Relaxed surfaces of Hf4Ir2Pd2AsSbSn2 (Pm)

Miller indices refer to the conventional cell with roughly a = 6.8 Å, b = 4.2 Å, c = 7.8 Å, beta = 90.0°. A slab's termination, or an adsorbate's site, needn't be the most stable one. Unless it was free, the lattice is the bulk crystal's, which may come from another functional.

A (10-1) slab (6 As, 24 Hf, 12 Ir, 12 Pd, 6 Sb and 12 Sn atoms), relaxed in r2SCAN with the first 24 atoms held:
72
Lattice="8.2526 0 0 0 10.3715 0 0 0 29.2298" pbc="T T F"
Sb 2.063 9.212 12.701
Sb 6.189 9.212 12.701
Hf 0 7.074 12.768
Hf 4.126 7.074 12.768
Hf 2.063 1.659 13.276
Hf 6.189 1.659 13.276
Pd 0 3.731 13.605
Pd 4.126 3.731 13.605
Sn 2.063 5.364 13.874
Sn 6.189 5.364 13.874
Ir 0 9.89 14.323
Ir 4.126 9.89 14.323
Pd 2.063 7.78 14.947
Pd 6.189 7.78 14.947
As 0 1.771 15.375
As 4.126 1.771 15.375
Ir 2.063 3.229 15.637
Ir 6.189 3.229 15.637
Hf 0 5.393 16.024
Hf 4.126 5.393 16.024
Hf 2.063 0.108 16.228
Hf 6.189 0.108 16.228
Sn 0 8.252 16.529
Sn 4.126 8.252 16.529
Sb 2.063 3.378 7.192
Sb 6.19 3.378 7.192
Hf -0.001 1.436 8.108
Hf 4.127 1.436 8.108
Sn 2.063 9.614 8.083
Sn 6.19 9.613 8.084
Hf 2.062 5.985 8.32
Hf 6.191 5.985 8.319
Pd 0 7.987 8.504
Pd 4.126 7.987 8.502
Ir 0 4.138 8.989
Ir 4.127 4.137 8.988
Pd 2.064 1.367 9.965
Pd 6.189 1.366 9.968
As 0 6.256 10.289
As 4.126 6.258 10.286
Ir 2.063 7.77 10.472
Ir 6.19 7.767 10.473
Hf -0.001 9.757 10.655
Hf 4.127 9.755 10.653
Hf 2.065 4.558 11.064
Hf 6.187 4.558 11.063
Sn 0 2.407 11.238
Sn 4.126 2.405 11.24
Hf 4.126 2.517 17.954
Hf 0 2.616 17.965
Sb 2.187 4.672 17.951
Sb 6.066 4.672 17.951
Hf 1.935 7.521 18.497
Hf 6.318 7.521 18.497
Pd 0 9.68 18.746
Pd 4.126 9.68 18.68
Sn 2.073 0.93 19.223
Sn 6.179 0.93 19.223
Ir 0 5.5 19.409
Pd 1.836 3.4 20.216
Pd 6.416 3.4 20.216
Ir 4.126 5.363 20.189
As 4.126 7.702 20.627
Ir 1.971 8.974 20.75
Ir 6.281 8.974 20.75
Hf 4.126 0.098 21.307
Hf 0 0.625 21.275
Hf 1.649 6.145 21.252
Hf 6.603 6.145 21.252
Sn 4.126 3.046 21.536
Sn 0 3.635 22.187
As 0 8.433 22.243

A (001) slab (2 As, 8 Hf, 4 Ir, 4 Pd, 2 Sb and 4 Sn atoms), relaxed in r2SCAN with the first 10 atoms held:
24
Lattice="4.1263 0 0 0 6.9041 0 0 0 29.7497" pbc="T T F"
Sn 0 1.731 11.951
Ir 0 5.896 12.168
Pd 2.063 0.85 13.348
Sb 2.063 5.12 13.747
Hf 0 3.232 14.437
Hf 0 6.577 15.312
Sn 2.063 1.63 15.873
Ir 2.063 4.363 16.322
Pd 0 2.502 17.281
As 0 5.125 17.593
Sn 2.063 2.439 7.641
Hf 0 6.745 7.73
Ir 2.063 5.311 8.512
Pd 0 2.041 9.36
As 0 4.76 9.89
Hf 2.063 0.069 10.496
Hf 2.063 3.659 11.233
Hf 2.063 6.857 18.236
Hf 2.063 3.739 19.23
Sn 0 1.427 19.792
Ir 0 5.535 19.979
Pd 2.063 2.085 21.385
Sb 2.063 6.047 21.781
Hf 0 3.793 21.885

A (101) slab (3 As, 12 Hf, 6 Ir, 6 Pd, 3 Sb and 6 Sn atoms), relaxed in r2SCAN with the first 12 atoms held:
36
Lattice="4.1263 0 0 0 10.4807 0 0 0 29.0439" pbc="T T F"
Sn 2.063 1.795 12.646
Hf 0 3.933 12.883
Hf 2.063 9.363 13.006
Ir 0 7.4 13.356
Sb 2.063 5.707 13.83
Pd 0 1.327 14.234
Ir 2.063 3.282 14.982
Sn 0 9.388 15.253
Pd 2.063 7.76 15.528
Hf 0 5.511 15.96
Hf 2.063 0.746 16.25
As 0 2.843 16.398
Sn 2.063 7.56 7.222
Sb 2.063 1.391 7.849
Hf 0 9.802 7.948
Hf 2.063 4.633 8.074
Ir 0 2.871 8.488
Pd 0 7.361 9.118
Ir 2.063 9.378 9.697
Sn 0 4.918 10.178
Pd 2.063 3.213 10.474
Hf 0 1.01 10.606
Hf 2.063 6.803 11.067
As 0 8.782 11.258
Sn 2.063 6.353 17.845
Hf 0 8.449 17.996
Hf 2.063 3.385 18.3
Ir 0 1.53 18.506
Sb 2.063 10.286 18.867
Pd 0 5.489 19.24
Ir 2.063 7.96 20.178
Pd 2.063 1.662 20.607
Sn 0 3.242 20.907
Hf 0 9.709 20.852
Hf 2.063 5.4 21.089
As 0 7.227 21.744

A (111) slab (4 As, 16 Hf, 8 Ir, 8 Pd, 4 Sb and 8 Sn atoms), relaxed in r2SCAN with the first 19 atoms held:
48
Lattice="8.0432 0 0 2.0461 8.5954 0 0 0 27.5284" pbc="T T F"
Sn 4.575 8.17 11.335
Sn 3.603 3.846 11.357
Hf 1.092 2.125 11.561
Hf 1.836 7.341 11.799
As 6.587 1.129 12.072
Sb 7.57 5.491 12.076
Ir 6.92 7.994 12.797
Pd 1.788 4.565 13.138
Hf 4.891 5.784 13.093
Ir 7.178 3.152 13.389
Hf 4.234 2.045 13.59
Pd 4.265 8.525 13.939
Sn 1.486 2.369 14.576
Sn 2.458 6.693 14.555
Hf 7.019 0.648 14.78
Hf 7.762 5.864 15.018
Sb 5.453 4.014 15.295
As 6.516 8.247 15.292
Ir 4.803 6.517 16.016
Sn 4.28 0.684 7.825
Pd 6.002 2.696 7.922
Sn 5.677 5.331 8.045
Sb 9.607 6.739 8.445
Hf 3.194 3.373 8.609
Hf 1.495 0.249 8.842
As 8.561 2.742 8.793
Ir 6.947 0.599 9.647
Hf 7.038 7.235 9.816
Pd 3.839 6.026 9.881
Ir 1.272 4.678 10.248
Hf 6.365 3.509 10.388
Pd 4.281 1.424 10.524
Hf 2.772 4.388 16.438
Pd 8.051 3.294 16.546
Ir 4.586 1.762 16.622
Hf 2.009 0.503 16.746
Pd 1.944 7.279 17.077
Sn 6.948 1.182 17.758
Hf 6.669 7.768 17.96
Hf 5.619 4.826 18.076
Sn 8.432 5.458 18.25
Ir 3.033 5.051 18.862
Hf 1.3 2.828 19.037
Ir 2.736 0.622 19.16
Sb 4.381 2.663 19.456
Hf 2.618 7.912 19.537
As 4.983 6.699 19.93
Pd 7.252 1.618 20.266

A (210) slab (4 As, 16 Hf, 8 Ir, 8 Pd, 4 Sb and 8 Sn atoms), relaxed in r2SCAN with the first 24 atoms held:
48
Lattice="7.8128 0 0 0.0729 10.7595 0 0 0 24.2326" pbc="T T F"
As 0.861 1.083 10.149
Sn 3.068 6.464 10.148
Hf 1.607 9.141 10.162
Hf 2.341 3.623 10.328
Ir 3.241 0.625 10.696
Pd 0.576 5.933 10.782
Pd 4.474 8.602 10.807
Ir 7.411 3.163 10.878
Hf 6.378 0.167 11.244
Hf 5.538 5.484 11.319
Sb 4.828 2.695 11.437
Sn 6.991 8.084 11.426
Hf 1.534 1.547 12.81
As 0.861 4.248 12.796
Sn 3.068 9.628 12.795
Hf 2.341 6.788 12.975
Ir 3.241 3.79 13.344
Pd 0.576 9.098 13.43
Pd 4.401 1.007 13.455
Ir 7.411 6.328 13.525
Hf 6.378 3.332 13.891
Hf 5.538 8.649 13.966
Sn 6.918 0.489 14.073
Sb 4.828 5.86 14.085
Sn 2.847 3.314 7.225
As 0.962 8.688 7.208
Hf 1.719 6.129 7.658
Hf 2.156 0.39 7.851
Pd 0.408 2.611 8.231
Ir 3.293 8.322 8.211
Pd 4.415 5.308 8.281
Sb 4.889 10.45 8.403
Sn 7.033 4.961 8.51
Hf 6.175 7.789 8.633
Hf 5.364 2.532 8.678
Ir 7.484 10.329 8.674
Hf 1.636 5.034 15.42
Ir 3.258 7.315 15.518
Sn 2.998 2.059 15.634
Hf 2.204 9.848 15.566
Pd 0.485 1.467 15.985
Pd 4.65 4.051 15.966
Ir 7.31 9.301 15.959
Hf 6.675 6.536 16.168
Hf 5.578 0.968 16.504
As 1.18 7.57 16.78
Sn 7.104 3.672 16.953
Sb 4.84 8.992 17.078
